Relaxed structures from a DFT study of these cases:
- an O vacancy with added N near the interface of amorphous Al2O3 on amorphous InGaZnO4
- an O vacancy near the interface of amorphous Al2O3 on amorphous InGaZnO4

They can include metastable forms and reference structures, such as a clean host or a free molecule. Learned potentials proposed many of the starting structures, and made any amorphous part.

A periodic cell (Al52Ga20In20NO157Zn20, net moment 1 μB), relaxed in HSE06:
270
Lattice="11 0 0 0 11 0 0 0 25.6374" pbc="T T T"
Ga 8.325 3.692 0.242
O 7.546 9.444 0.249
O 0.234 9.893 0.216
O 5.587 7.165 0.432
In 2.556 3.934 0.455
Zn 6.834 0.193 0.649
Zn 3.52 0.543 0.643
Ga 5.66 5.309 1.01
O 8.92 5.301 1.014
In 3.531 7.511 1.048
In 10.912 6.109 1.116
O 1.362 7.691 1.083
In 9.387 9.06 1.052
O 5.852 3.255 1.167
O 3.806 5.388 1.246
O 3.05 2.215 1.616
O 9.09 2.665 1.599
Zn 10.996 2.863 1.613
O 3.319 9.806 1.564
O 0.384 0.93 1.709
Zn 1.442 9.647 1.8
O 0.886 4.474 2.174
O 5.777 0.296 2.321
O 9.644 7.494 2.501
O 8.795 10.54 2.489
Ga 5.81 2.118 2.552
O 6.354 5.617 2.794
Zn 8.406 5.764 2.875
O 4.301 7.705 3.034
Ga 10.36 0.277 3.073
Ga 2.843 2.026 3.418
In 4.256 9.886 3.443
Zn 8.857 2.853 3.503
O 0.398 9.704 3.472
O 1.082 6.721 3.69
O 7.165 2.047 3.795
O 4.599 2.673 3.861
Zn 5.002 4.686 3.941
Ga 1.353 4.878 3.947
Ga 10.74 7.952 3.929
O 2.886 0.35 4.104
In 7.373 10.912 4.132
O 9.27 4.563 4.228
O 1.641 3.012 4.349
Zn 2.899 7.118 4.253
In 6.005 7.345 4.285
O 6.01 9.4 4.395
O 10.117 1.451 4.466
O 3.217 5.181 4.538
O 7.869 6.921 5.02
Zn 1.599 10.171 5.016
O 2.976 8.835 5.104
Ga 5.695 2.419 5.492
O 6.17 4.219 5.488
O 8.735 10.079 5.505
Zn 0.138 2.966 5.671
O 10.612 8.11 5.719
O 6.566 0.892 5.933
O 0.86 4.924 5.867
In 8.236 5.023 5.935
O 5.035 6.853 6.113
In 2.792 4.05 6.358
In 9.77 0.549 6.471
O 4.135 2.334 6.574
In 8.647 8.237 6.569
Zn 0.28 6.556 6.709
O 0.82 10.744 6.713
In 3.86 8.319 6.924
O 9.731 2.607 7.014
Zn 2.735 0.959 7.114
O 1.492 2.553 7.183
O 4.142 10.415 7.287
Zn 5.628 5.424 7.383
O 9.393 6.315 7.357
O 1.729 7.723 7.604
In 6.372 10.835 7.666
O 7.422 4.449 7.764
O 7.059 8.831 7.815
Ga 0.823 9.335 7.928
O 3.99 4.509 7.983
O 8.443 0.435 8.136
In 8.089 2.568 8.486
O 6.087 1.906 8.65
Ga 4.418 2.739 8.552
O 10.136 9.074 8.654
In 0.256 3.028 8.824
Zn 8.556 5.52 8.998
O 4.195 8.352 9.017
O 3.333 1.192 9.12
Ga 3.886 10.25 9.18
O 5.914 6.131 9.275
O 1.979 9.795 9.356
O 10.977 1.104 9.563
O 9.433 3.79 9.611
Zn 2.271 7.624 9.576
In 6.291 8.157 9.652
O 5.697 10.406 9.774
O 1.699 3.909 9.999
In 9.378 10.916 9.96
Zn 1.673 0.525 10.185
O 8.341 7.058 10.221
Ga 9.995 7.913 10.154
O 4.531 3.454 10.363
Ga 4.716 5.31 10.389
O 0.505 6.944 10.386
Zn 6.143 1.251 10.557
O 8.1 1.481 10.587
O 3.232 6.454 10.77
Ga 2.885 3.031 11.187
O 9.769 9.384 11.313
In 1.242 5.358 11.585
In 9.191 2.826 11.722
O 2.192 1.438 11.754
O 5.897 8.506 11.936
O 3.38 9.379 11.892
O 5.462 5.951 12.035
Zn 7.559 6.267 11.974
Ga 4.234 7.54 12
O 5.27 1.24 12.249
O 10.957 3.709 12.158
O 8.149 4.514 12.401
Zn 4.989 10.355 12.432
O 2.872 4.287 12.496
O 10.172 1.155 12.855
Ga 0.999 1.295 13.145
Ga 9.811 8.927 13.11
O 8.303 7.762 13.195
O 0.562 8.265 13.441
Ga 2.294 9.12 13.383
Zn 4.357 4.929 13.465
O 3.295 7.347 13.538
O 0.609 5.594 13.645
Ga 5.944 2.062 13.714
O 7.8 2.196 13.808
Ga 6.694 8.441 13.758
Al 0.026 3.983 13.906
O 5.893 3.865 14.017
O 1.547 10.762 13.984
Al 7.783 4.062 14.067
O 6.25 10.191 14.062
O 1.064 2.646 14.364
O 9.515 9.93 14.595
Al 0.667 6.956 14.665
In 9.308 1.059 14.822
O 9.507 3.845 14.834
O 7.494 5.575 15.038
O 3.116 9.218 15.139
O 5.768 7.608 15.215
O 5.324 1.458 15.391
O 4.163 5.701 15.389
Al 3.665 7.501 15.361
O 10.212 7.214 15.604
O 1.998 6.751 15.749
Al 1.968 10.424 15.739
Al 6.185 10.931 15.665
Al 5.866 5.666 15.84
O 3.1 3.42 15.906
Al 9.856 8.954 16.045
Al 1.431 2.545 16.136
Al 8.647 6.481 16.079
O 7.826 0.281 16.218
Al 2.512 5.072 16.182
O 2.259 1.011 16.339
O 10.564 1.875 16.432
O 0.733 4.274 16.41
O 8.214 8.245 16.367
O 0.476 9.631 16.423
Al 4.605 2.738 16.476
Al 9.874 3.574 16.672
O 5.775 4.078 16.796
O 5.532 9.752 16.772
Al 6.521 8.228 16.914
O 8.103 2.756 17.183
O 8.938 5.111 17.184
O 6.692 6.391 17.349
O 4.001 7.671 17.333
Al 7.329 4.256 17.61
O 2.72 10.143 17.686
Al 7.893 1.122 17.774
O 2.622 5.25 17.947
Al 4.218 9.332 17.867
O 4.285 1.898 17.98
O 1.547 2.544 18.13
Al 1.005 9.539 18.147
Al 2.625 1.029 18.196
O 10.282 3.469 18.519
Al 1.14 4.321 18.511
Al 2.853 6.894 18.467
O 1.428 7.901 18.627
O 10.227 9.051 18.611
O 6.482 0.53 18.659
O 9.325 0.773 18.736
Al 10.882 1.779 18.669
O 6.75 8.509 18.688
O 0.859 0.197 18.84
O 0.097 5.721 18.868
Al 7.218 6.823 19.102
Al 9.454 5.005 19.224
O 7.521 4.635 19.315
O 8.939 6.797 19.317
Al 10.7 7.392 19.275
Al 5.093 1.433 19.518
O 4.572 9.45 19.602
Al 9.466 10.267 19.645
Al 6.347 9.936 19.805
O 3.344 0.804 19.949
O 3.555 6.731 20.096
O 1.847 4.26 20.33
O 6.043 6.325 20.315
O 5.938 2.814 20.438
O 0.403 1.902 20.477
O 7.982 10.102 20.483
Al 0.908 0.196 20.723
Al 6.244 4.588 20.721
O 1.903 9.705 20.753
O 5.694 0.368 20.953
O 9.777 4.684 20.956
O 0.059 7.429 21.011
Al 3.629 10.261 20.958
Al 2.93 5.431 21.089
Al 4.967 7.505 21.146
O 10.367 10.402 21.108
Al 1.275 3.016 21.441
O 6.219 8.766 21.51
Al 6.627 1.712 21.732
O 4.366 4.562 21.715
Al 1.587 8.161 21.737
Al 0.052 5.756 21.819
O 3.549 8.516 21.951
Al 7.617 9.627 22.129
O 8.264 2.332 22.209
O 1.835 6.314 22.163
O 7.206 4.786 22.273
Al 8.892 4.149 22.401
O 0.983 0.406 22.535
O 2.643 2.434 22.483
O 0.455 3.99 22.635
O 3.845 10.954 22.738
Al 4.126 3.274 22.881
Al 10.582 10.216 22.873
N 5.11 6.741 23.015
O 9.05 9.052 22.998
O 7.158 0.149 23.085
O 5.571 2.243 23.108
O 9.78 5.924 23.095
Al 2.437 0.837 23.287
O 0.724 8.823 23.263
Al 5.384 0.032 23.636
Al 6.564 5.758 23.603
Al 4.081 8.202 23.592
Al 9.26 7.44 23.748
Al 8.54 1.514 23.784
O 7.538 7.164 24.144
O 9.956 0.492 24.168
O 9.297 3.535 24.176
O 5.386 9.279 24.205
Al 0.069 3.903 24.313
O 4.053 3.469 24.639
O 2.811 8.11 24.75
O 2.112 0.517 24.948
Al 5.708 2.687 25.025
O 6.577 4.612 24.999
Al 1.003 8.389 24.995
Al 6.53 8.264 25.119
O 5.183 0.853 25.228
O 7.478 1.979 25.161
O 0.976 5.107 25.205
O 10.226 7.648 25.226
O 0.563 2.551 25.322
Al 0.4 0.727 25.469

A periodic cell (Al52Ga20In20NO157Zn20, charge -1), relaxed in HSE06:
270
Lattice="11 0 0 0 11 0 0 0 25.6374" pbc="T T T"
Ga 8.304 3.729 0.224
O 7.536 9.436 0.231
O 0.225 9.898 0.236
In 2.576 3.936 0.434
O 5.599 7.183 0.467
Zn 6.81 0.176 0.624
Zn 3.513 0.54 0.627
Ga 5.666 5.321 0.993
O 8.932 5.321 1.023
In 3.538 7.514 1.037
In 9.37 9.055 1.04
In 10.917 6.117 1.111
O 1.361 7.694 1.099
O 5.845 3.248 1.165
O 3.812 5.386 1.255
O 3.041 2.214 1.609
O 9.067 2.694 1.592
Zn 10.977 2.88 1.598
O 3.311 9.823 1.579
O 0.368 0.948 1.715
Zn 1.437 9.636 1.806
O 0.871 4.48 2.185
O 5.789 0.289 2.328
Ga 5.816 2.113 2.543
O 9.637 7.509 2.51
O 8.794 10.534 2.499
O 6.356 5.616 2.797
Zn 8.411 5.769 2.872
O 4.294 7.711 3.037
Ga 10.357 0.281 3.075
Ga 2.843 2.025 3.408
In 4.258 9.89 3.445
Zn 8.848 2.86 3.492
O 0.399 9.713 3.483
O 1.074 6.727 3.711
O 7.158 2.05 3.805
O 4.6 2.672 3.853
Zn 4.997 4.682 3.922
Ga 1.347 4.881 3.946
Ga 10.733 7.962 3.933
O 2.896 0.359 4.124
In 7.372 10.908 4.13
O 9.263 4.563 4.236
Zn 2.893 7.122 4.248
In 6.002 7.34 4.277
O 1.652 3.013 4.356
O 6.008 9.396 4.404
O 10.111 1.454 4.474
O 3.215 5.184 4.535
O 7.863 6.925 5.03
Zn 1.602 10.177 5.018
O 2.973 8.836 5.112
Ga 5.704 2.417 5.48
O 6.162 4.223 5.489
O 8.73 10.08 5.516
Zn 0.134 2.958 5.663
O 10.607 8.112 5.727
O 6.572 0.891 5.938
O 0.855 4.915 5.868
In 8.226 5.025 5.937
O 5.037 6.849 6.113
In 2.794 4.036 6.34
In 9.767 0.547 6.482
O 4.144 2.329 6.568
In 8.645 8.237 6.576
Zn 0.276 6.55 6.703
O 0.816 10.739 6.715
In 3.861 8.312 6.925
O 9.736 2.604 7.029
Zn 2.746 0.952 7.098
O 1.496 2.543 7.176
O 4.149 10.407 7.286
Zn 5.62 5.415 7.381
O 9.391 6.311 7.36
O 1.726 7.711 7.606
In 6.373 10.835 7.67
O 7.423 4.443 7.77
O 7.057 8.829 7.821
Ga 0.819 9.324 7.923
O 3.98 4.5 7.977
O 8.441 0.435 8.151
In 8.092 2.571 8.508
Ga 4.413 2.735 8.55
O 6.086 1.909 8.659
O 10.134 9.069 8.653
In 0.253 3.025 8.809
Zn 8.561 5.517 9.003
O 4.196 8.346 9.017
O 3.333 1.184 9.104
Ga 3.887 10.242 9.179
O 5.906 6.122 9.273
O 1.978 9.785 9.35
O 10.976 1.099 9.546
O 9.446 3.799 9.624
Zn 2.26 7.607 9.578
In 6.289 8.149 9.654
O 5.696 10.405 9.777
O 1.67 3.904 10.017
In 9.376 10.929 9.983
Zn 1.675 0.525 10.157
O 8.333 7.059 10.22
Ga 9.989 7.912 10.154
O 4.51 3.452 10.363
Ga 4.707 5.307 10.391
O 0.49 6.93 10.388
Zn 6.145 1.252 10.562
O 8.103 1.504 10.594
O 3.228 6.45 10.769
Ga 2.868 3.034 11.199
O 9.762 9.382 11.313
In 1.191 5.334 11.609
O 2.19 1.424 11.732
In 9.212 2.831 11.757
O 5.897 8.5 11.935
O 3.381 9.373 11.886
O 5.456 5.946 12.035
Zn 7.557 6.273 11.982
Ga 4.229 7.535 11.997
O 5.258 1.236 12.245
O 10.968 3.683 12.258
O 8.137 4.517 12.392
Zn 4.985 10.349 12.432
O 2.857 4.288 12.508
O 10.159 1.096 12.825
Ga 0.984 1.26 13.112
Ga 9.81 8.943 13.118
O 8.302 7.773 13.195
O 0.557 8.277 13.44
Ga 2.3 9.114 13.386
Zn 4.349 4.931 13.47
O 3.298 7.346 13.537
O 0.574 5.621 13.634
Ga 5.936 2.057 13.709
O 7.791 2.183 13.772
Ga 6.692 8.441 13.764
O 5.889 3.861 14.014
Al 0.09 3.993 14.05
O 1.564 10.752 13.979
Al 7.778 4.057 14.058
O 6.249 10.193 14.06
O 1.08 2.564 14.349
O 9.515 9.941 14.605
Al 0.654 6.971 14.668
In 9.312 1.077 14.815
O 9.475 3.783 14.829
O 7.498 5.577 15.025
O 3.132 9.218 15.136
O 5.767 7.6 15.213
O 5.324 1.458 15.389
O 4.158 5.699 15.389
Al 3.664 7.499 15.367
O 10.204 7.226 15.613
O 1.994 6.763 15.737
Al 1.984 10.425 15.743
Al 6.19 10.931 15.668
Al 5.866 5.664 15.83
O 3.106 3.427 15.904
Al 1.447 2.541 16.113
O 0.698 4.28 16.131
Al 8.632 6.495 16.086
Al 9.856 8.965 16.058
O 7.83 0.304 16.21
Al 2.479 5.073 16.165
O 2.273 1.015 16.345
O 8.205 8.261 16.363
O 0.483 9.635 16.417
O 10.575 1.877 16.457
Al 4.607 2.74 16.478
Al 9.866 3.577 16.662
O 5.782 4.077 16.788
O 5.536 9.743 16.76
Al 6.519 8.223 16.924
O 8.111 2.766 17.2
O 8.948 5.117 17.17
O 6.708 6.384 17.337
O 4.001 7.66 17.34
Al 7.332 4.269 17.611
O 2.722 10.139 17.663
Al 7.89 1.127 17.779
O 2.562 5.249 17.933
Al 4.22 9.332 17.86
O 4.296 1.898 17.981
O 1.558 2.597 18.095
Al 1.018 9.545 18.142
Al 2.634 1.042 18.199
O 10.317 3.498 18.498
Al 2.859 6.885 18.496
O 6.488 0.514 18.647
Al 10.889 1.789 18.622
O 1.433 7.903 18.617
O 10.236 9.066 18.602
O 9.335 0.784 18.725
Al 1.173 4.319 18.668
O 6.744 8.488 18.69
O 0.88 0.221 18.811
O 0.106 5.725 18.886
Al 7.214 6.803 19.123
Al 9.454 5.021 19.227
O 7.528 4.666 19.307
O 8.948 6.814 19.304
Al 10.712 7.405 19.28
Al 5.111 1.415 19.52
O 4.566 9.518 19.567
Al 9.47 10.281 19.638
Al 6.34 9.904 19.821
O 3.334 0.827 19.956
O 3.553 6.725 20.119
O 6.046 6.308 20.337
O 0.431 1.928 20.441
O 6.024 2.778 20.396
O 1.854 4.282 20.393
O 7.99 10.116 20.474
Al 0.931 0.216 20.703
Al 6.212 4.563 20.742
O 1.906 9.713 20.738
O 5.7 0.363 20.958
O 9.774 4.694 20.957
O 0.081 7.442 21.011
Al 3.639 10.253 20.964
O 10.383 10.424 21.089
Al 2.984 5.448 21.167
Al 5.017 7.424 21.311
Al 1.274 3.007 21.475
O 6.233 8.777 21.466
O 4.386 4.414 21.57
Al 6.651 1.703 21.726
Al 1.622 8.168 21.745
Al 0.062 5.764 21.82
O 3.555 8.543 21.969
Al 7.623 9.624 22.118
O 8.283 2.327 22.222
O 1.826 6.312 22.194
O 7.192 4.781 22.286
Al 8.881 4.172 22.414
O 0.981 0.438 22.516
O 2.635 2.452 22.522
O 0.431 3.98 22.643
O 3.844 10.991 22.725
Al 4.149 3.266 22.866
Al 10.592 10.223 22.853
N 5.004 6.655 23.043
O 9.062 9.049 22.98
O 7.164 0.138 23.088
O 5.595 2.247 23.101
O 9.793 5.933 23.091
Al 2.434 0.842 23.289
O 0.74 8.851 23.262
Al 5.373 0.011 23.631
Al 6.475 5.801 23.578
Al 4.098 8.099 23.603
Al 9.255 7.437 23.749
Al 8.528 1.491 23.785
O 9.959 0.485 24.167
O 9.29 3.564 24.192
O 7.557 7.147 24.163
O 5.36 9.289 24.215
Al 0.059 3.906 24.32
O 4.066 3.459 24.629
O 2.807 8.135 24.77
O 2.096 0.51 24.946
Al 5.718 2.686 25.014
O 6.591 4.622 25.012
Al 1.009 8.405 24.994
Al 6.513 8.25 25.079
O 5.176 0.855 25.221
O 7.478 1.968 25.161
O 0.983 5.1 25.213
O 10.24 7.654 25.219
O 0.553 2.549 25.323
Al 0.389 0.727 25.473

A periodic cell (Al52Ga20In20NO157Zn20, charge -1), relaxed in HSE06:
270
Lattice="11 0 0 0 11 0 0 0 25.6374" pbc="T T T"
O 7.545 9.382 0.225
O 0.275 9.963 0.219
In 2.362 3.876 0.472
Zn 6.907 0.175 0.632
Ga 7.904 3.703 0.629
O 5.595 7.153 0.596
Zn 3.539 0.57 0.663
O 6.082 3.065 1.125
O 8.928 5.221 1.094
O 3.627 5.416 1.062
In 3.543 7.577 1.131
O 1.351 7.753 1.139
In 9.391 9.092 1.077
In 10.896 6.159 1.171
O 3.071 2.232 1.627
Zn 10.765 2.966 1.56
O 3.309 9.861 1.587
O 0.317 1.045 1.692
O 8.913 2.615 1.752
Zn 1.432 9.674 1.823
O 0.823 4.467 2.195
O 5.824 0.242 2.334
O 8.789 10.553 2.516
Ga 5.851 2.059 2.579
O 9.641 7.516 2.55
Zn 8.366 5.788 2.899
Ga 10.349 0.342 3.067
O 4.27 7.766 3.099
O 6.469 5.758 3.185
Ga 2.869 2.046 3.427
O 0.378 9.756 3.485
In 4.269 9.898 3.471
Zn 8.823 2.881 3.669
O 1.081 6.738 3.715
O 4.631 2.689 3.847
O 7.138 2.028 3.904
Zn 5.069 4.715 3.922
Ga 1.365 4.891 3.943
Ga 10.745 7.981 3.977
O 2.904 0.372 4.13
In 7.392 10.887 4.205
O 9.291 4.597 4.317
Zn 2.907 7.128 4.309
O 1.672 3.027 4.367
In 6.052 7.383 4.397
O 10.125 1.474 4.505
O 3.24 5.181 4.509
O 5.987 9.433 4.505
Zn 1.593 10.193 5.014
O 2.945 8.85 5.171
O 7.904 7.047 5.284
Ga 5.727 2.406 5.504
O 6.15 4.204 5.607
O 8.782 10.091 5.568
Zn 0.137 3.003 5.669
O 10.694 8.15 5.779
O 0.892 4.928 5.869
O 6.589 0.884 6.008
In 8.221 5.107 5.987
O 5.004 6.854 6.178
In 2.824 4.032 6.314
In 9.796 0.575 6.516
O 4.134 2.305 6.566
Zn 0.319 6.54 6.726
In 8.747 8.296 6.736
O 0.847 10.764 6.738
In 3.85 8.321 6.971
Zn 2.73 0.941 7.098
O 9.753 2.622 7.054
O 1.501 2.556 7.175
O 4.16 10.405 7.342
Zn 5.619 5.386 7.384
O 9.494 6.321 7.466
O 1.753 7.697 7.644
In 6.359 10.844 7.732
O 7.46 4.476 7.824
O 7.101 8.88 7.939
Ga 0.828 9.305 7.892
O 3.964 4.485 8.001
O 8.447 0.456 8.18
In 8.082 2.583 8.499
Ga 4.389 2.719 8.536
O 10.13 9.051 8.617
O 6.072 1.92 8.665
In 0.255 3.028 8.793
Zn 8.619 5.505 9.042
O 3.304 1.192 9.116
O 4.189 8.352 9.081
Ga 3.867 10.244 9.226
O 5.882 6.117 9.283
O 1.952 9.778 9.354
O 10.94 1.115 9.566
Zn 2.246 7.617 9.607
O 9.456 3.776 9.653
In 6.274 8.131 9.68
O 5.647 10.438 9.873
O 1.663 3.89 10.025
In 9.338 10.955 10.017
Zn 1.639 0.522 10.129
Ga 9.979 7.901 10.124
O 8.329 7.044 10.245
O 4.51 3.424 10.374
Ga 4.678 5.282 10.36
O 0.482 6.939 10.42
Zn 6.099 1.321 10.573
O 8.057 1.519 10.616
O 3.196 6.411 10.776
Ga 2.861 3.002 11.185
O 9.738 9.371 11.289
In 1.201 5.321 11.602
O 2.175 1.396 11.717
In 9.208 2.85 11.713
O 5.886 8.467 11.948
O 3.377 9.345 11.86
O 5.429 5.921 12.028
Zn 7.534 6.248 11.965
Ga 4.211 7.503 11.985
O 5.223 1.228 12.263
O 10.947 3.696 12.259
Zn 5.014 10.327 12.34
O 8.1 4.494 12.392
O 2.839 4.237 12.516
O 10.127 1.085 12.78
Ga 0.949 1.251 13.066
Ga 9.788 8.91 13.08
O 8.29 7.736 13.201
Ga 2.284 9.104 13.342
Zn 4.352 4.877 13.425
O 0.537 8.262 13.424
O 3.257 7.338 13.52
Ga 5.927 2.023 13.716
O 0.616 5.596 13.651
O 7.774 2.163 13.804
Ga 6.681 8.421 13.755
O 1.517 10.73 13.934
O 5.87 3.829 14.037
Al 0.067 3.983 14.041
Al 7.759 4.031 14.055
O 6.248 10.17 14.062
O 1.029 2.53 14.329
O 9.477 9.917 14.562
Al 0.652 6.966 14.651
In 9.3 1.046 14.777
O 9.452 3.808 14.827
O 7.472 5.55 15.03
O 3.09 9.204 15.119
O 5.742 7.576 15.203
O 4.125 5.671 15.343
Al 3.643 7.481 15.325
O 5.321 1.422 15.393
O 10.195 7.213 15.589
Al 1.928 10.407 15.677
Al 6.192 10.901 15.668
O 3.076 3.375 15.848
Al 5.83 5.641 15.806
O 1.974 6.751 15.752
Al 8.636 6.463 16.049
Al 9.813 8.95 16.01
Al 1.399 2.5 16.083
O 0.671 4.244 16.116
Al 2.453 5.022 16.081
O 7.835 0.27 16.218
O 2.229 0.973 16.316
O 8.186 8.222 16.346
O 10.526 1.853 16.416
Al 4.59 2.726 16.428
O 0.429 9.646 16.387
Al 9.834 3.548 16.648
O 5.746 4.064 16.78
O 5.523 9.718 16.776
Al 6.503 8.182 16.907
O 8.084 2.768 17.208
O 8.937 5.112 17.179
O 6.667 6.354 17.336
O 3.963 7.64 17.267
Al 7.301 4.282 17.59
O 2.701 10.124 17.682
Al 7.907 1.119 17.769
O 2.525 5.192 17.845
Al 4.176 9.286 17.823
O 4.273 1.881 17.927
Al 2.608 1.018 18.148
O 1.523 2.553 18.06
Al 0.953 9.555 18.101
Al 2.724 6.861 18.3
O 10.308 3.482 18.495
O 1.357 7.913 18.54
O 6.487 0.49 18.625
Al 1.151 4.29 18.612
O 10.193 9.074 18.624
Al 10.894 1.781 18.688
O 6.742 8.458 18.68
O 0.866 0.19 18.839
O 9.332 0.803 18.759
O 0.108 5.719 18.883
Al 7.204 6.752 19.122
Al 9.461 5.017 19.215
O 7.474 4.681 19.297
O 8.936 6.79 19.33
Al 10.691 7.408 19.291
Al 5.101 1.446 19.451
O 4.543 9.304 19.597
Al 9.486 10.302 19.682
Al 6.383 9.911 19.77
O 3.301 0.834 19.888
O 3.469 6.734 19.896
O 1.899 4.23 20.294
O 5.94 6.334 20.293
O 5.978 2.72 20.408
O 0.483 1.917 20.469
O 7.987 10.154 20.5
Al 1.006 0.187 20.726
Al 6.121 4.55 20.692
Al 4.849 7.726 20.697
O 5.524 0.275 20.838
O 2.056 9.703 20.839
Al 3.746 10.407 20.944
O 9.784 4.663 20.959
Al 2.968 5.463 20.996
O 0.108 7.436 21.008
O 10.452 10.399 21.101
O 6.233 8.706 21.382
Al 1.378 3.007 21.471
O 4.382 4.513 21.502
Al 6.523 1.55 21.8
Al 0.105 5.746 21.843
Al 1.664 8.142 21.777
O 3.661 8.213 21.997
O 8.218 2.136 22.124
O 7.229 4.758 22.136
O 1.887 6.294 22.108
Al 7.58 9.567 22.12
Al 8.786 3.893 22.182
O 1.056 0.454 22.522
O 2.766 2.487 22.518
O 0.606 4.047 22.614
O 3.849 10.897 22.748
Al 4.192 3.471 22.935
Al 10.626 10.241 22.876
O 6.892 0.009 22.962
O 9.06 9.066 22.978
O 5.598 2.396 23.092
O 10.018 5.982 23.219
Al 2.506 0.89 23.298
O 0.75 8.838 23.278
Al 6.692 5.664 23.55
Al 4.123 7.756 23.636
N 4.959 6.143 23.708
Al 5.308 10.707 23.731
Al 8.754 1.736 23.823
Al 9.334 7.466 23.772
O 9.315 3.474 23.877
O 10.029 0.531 24.14
O 7.617 7.093 24.123
Al 10.951 4.115 24.224
O 5.367 9.008 24.179
O 4.122 3.523 24.748
O 2.814 8.057 24.767
O 6.687 4.438 24.907
O 2.13 0.681 24.963
Al 5.793 2.556 24.952
Al 1.036 8.408 25.028
O 7.553 1.835 25.114
O 5.182 0.75 25.178
O 0.899 5.199 25.227
Al 6.547 8.115 25.162
O 0.454 2.689 25.305
O 10.229 7.715 25.287
Al 0.412 0.815 25.474
Ga 4.987 5.429 25.464
